Relaxed crystal structures

V4ZnSi3 (I4/mmm), relaxed in r2SCAN:
{"group": "I4/mmm", "cell": {"a": 3.648, "c": 15.459}, "sites": [["V", "8g", 0, 0.5, 0.1281], ["Zn", "2a", 0, 0, 0], ["Si", "2b", 0, 0, 0.5], ["Si", "4e", 0, 0, 0.2496]]}

V4ZnSi3 (I4/mcm), relaxed in r2SCAN:
{"group": "I4/mcm", "cell": {"a": 9.457, "c": 4.683}, "sites": [["V", "16k", 0.0754, 0.2226, 0], ["Zn", "4b", 0, 0.5, 0.25], ["Si", "4a", 0, 0, 0.25], ["Si", "8h", 0.1699, 0.6699, 0]]}

V4ZnSi3 (I4/mcm), relaxed in r2SCAN:
{"group": "I4/mcm", "cell": {"a": 6.153, "c": 11.076}, "sites": [["V", "16l", 0.1689, 0.6689, 0.1555], ["Zn", "4c", 0, 0, 0], ["Si", "4a", 0, 0, 0.25], ["Si", "8h", 0.3688, 0.8688, 0]]}

V4ZnSi3 (C2/m), relaxed in r2SCAN:
{"group": "C2/m", "cell": {"a": 4.767, "b": 13.162, "c": 26.854, "beta": 93.08}, "sites": [["Si", "4g", 0, 0.25, 0], ["V", "8j", 0.2612, 0.1002, 0.0371], ["Si", "4i", 0.7627, 0, 0.0415], ["V", "8j", 0.7724, 0.1752, 0.0735], ["V", "4i", 0.037, 0, 0.1228], ["V", "4i", 0.5377, 0, 0.1228], ["Si", "8j", 0.2875, 0.1658, 0.1233], ["V", "8j", 0.8024, 0.1755, 0.1728], ["Si", "4i", 0.8116, 0, 0.2039], ["V", "8j", 0.3144, 0.0982, 0.2096], ["Si", "8j", 0.0752, 0.2497, 0.2457], ["V", "8j", 0.8344, 0.0979, 0.2816], ["Si", "4i", 0.3326, 0, 0.2897], ["V", "8j", 0.3503, 0.1764, 0.3192], ["V", "4i", 0.1078, 0, 0.3739], ["V", "4i", 0.6138, 0, 0.3704], ["Si", "8j", 0.863, 0.1677, 0.3657], ["Si", "8j", 0.3827, 0.1561, 0.4102], ["Zn", "8j", 0.8711, 0.0985, 0.4555], ["Zn", "4i", 0.3566, 0, 0.4625], ["Zn", "4h", 0, 0.284, 0.5]]}

V4ZnSi3 (P-6c2), relaxed in r2SCAN:
{"group": "P-6c2", "cell": {"a": 7.151, "c": 4.85}, "sites": [["V", "6k", 0.2474, -0.0043, 0.25], ["V", "2e", "2/3", "1/3", 0], ["Zn", "2c", "1/3", "2/3", 0], ["Si", "6k", 0.6151, 0.0095, 0.25]]}

V4ZnSi3 (R3), relaxed in r2SCAN:
{"group": "R3", "cell": {"a": 6.57, "c": 8.597}, "sites": [["V", "3a", 0, 0, 0.137], ["V", "9b", 0.3551, 0.4416, 0.2738], ["Zn", "3a", 0, 0, 0.845], ["Si", "9b", 0.9571, 0.2245, 0.3728]]}
